Relaxed crystal structures

MgCd3O4 (P-43m), relaxed in HSE06:
{"group": "P-43m", "cell": {"a": 4.94}, "sites": [["Mg", "1a", 0, 0, 0], ["Cd", "3c", 0, 0.5, 0.5], ["O", "4e", 0.2323, 0.2323, 0.2323]]}

BaCd2O3 (Pmmn), relaxed in HSE06:
{"group": "Pmmn", "origin": 2, "cell": {"a": 4.658, "b": 11.402, "c": 3.624}, "sites": [["Ba", "2a", 0.25, 0.25, 0.2428], ["Cd", "4e", 0.25, 0.5634, 0.259], ["O", "2b", 0.25, 0.75, 0.3941], ["O", "4e", 0.25, 0.0584, 0.7649]]}

Cd2ZnO3 (Imm2), relaxed in HSE06:
{"group": "Imm2", "cell": {"a": 3.437, "b": 10.422, "c": 4.925}, "sites": [["Cd", "4d", 0, 0.3367, 0], ["Zn", "2a", 0, 0, 0.0025], ["O", "2b", 0, 0.5, 0.7169], ["O", "4d", 0, 0.1556, 0.7742]]}

Cd2ZnO3 (Cmc21), relaxed in HSE06:
{"group": "Cmc2_1", "cell": {"a": 10.536, "b": 6.069, "c": 5.504}, "sites": [["Cd", "8b", 0.1625, 0.3275, 0], ["Zn", "4a", 0, 0.1605, 0.5034], ["O", "8b", 0.1546, 0.3219, 0.4031], ["O", "4a", 0, 0.1397, 0.864]]}

Mg2CdO3 (P-3m1), relaxed in HSE06:
{"group": "P-3m1", "cell": {"a": 3.081, "c": 7.684}, "sites": [["Mg", "2d", "1/3", "2/3", 0.3438], ["Cd", "1a", 0, 0, 0], ["O", "1b", 0, 0, 0.5], ["O", "2d", "1/3", "2/3", 0.8065]]}

Mg2CdO3 (Cmc21), relaxed in HSE06:
{"group": "Cmc2_1", "cell": {"a": 10.171, "b": 5.853, "c": 5.278}, "sites": [["Mg", "8b", 0.1704, 0.3357, 0], ["Cd", "4a", 0, 0.1757, 0.4894], ["O", "8b", 0.1816, 0.3485, 0.3738], ["O", "4a", 0, 0.1945, 0.9143]]}

Cd2BeO3 (Cmc21), relaxed in HSE06:
{"group": "Cmc2_1", "cell": {"a": 10.057, "b": 5.754, "c": 5.001}, "sites": [["Cd", "8b", 0.1556, 0.1863, 0], ["Be", "4a", 0, 0.3482, 0.483], ["O", "4a", 0, 0.4104, 0.159], ["O", "8b", 0.1371, 0.1938, 0.5508]]}

MgCd2O3 (Cmc21), relaxed in HSE06:
{"group": "Cmc2_1", "cell": {"a": 10.533, "b": 6.067, "c": 5.482}, "sites": [["Mg", "4a", 0, 0.161, 0], ["Cd", "8b", 0.1627, 0.3275, 0.4927], ["O", "4a", 0, 0.1376, 0.3591], ["O", "8b", 0.1538, 0.3212, 0.8984]]}
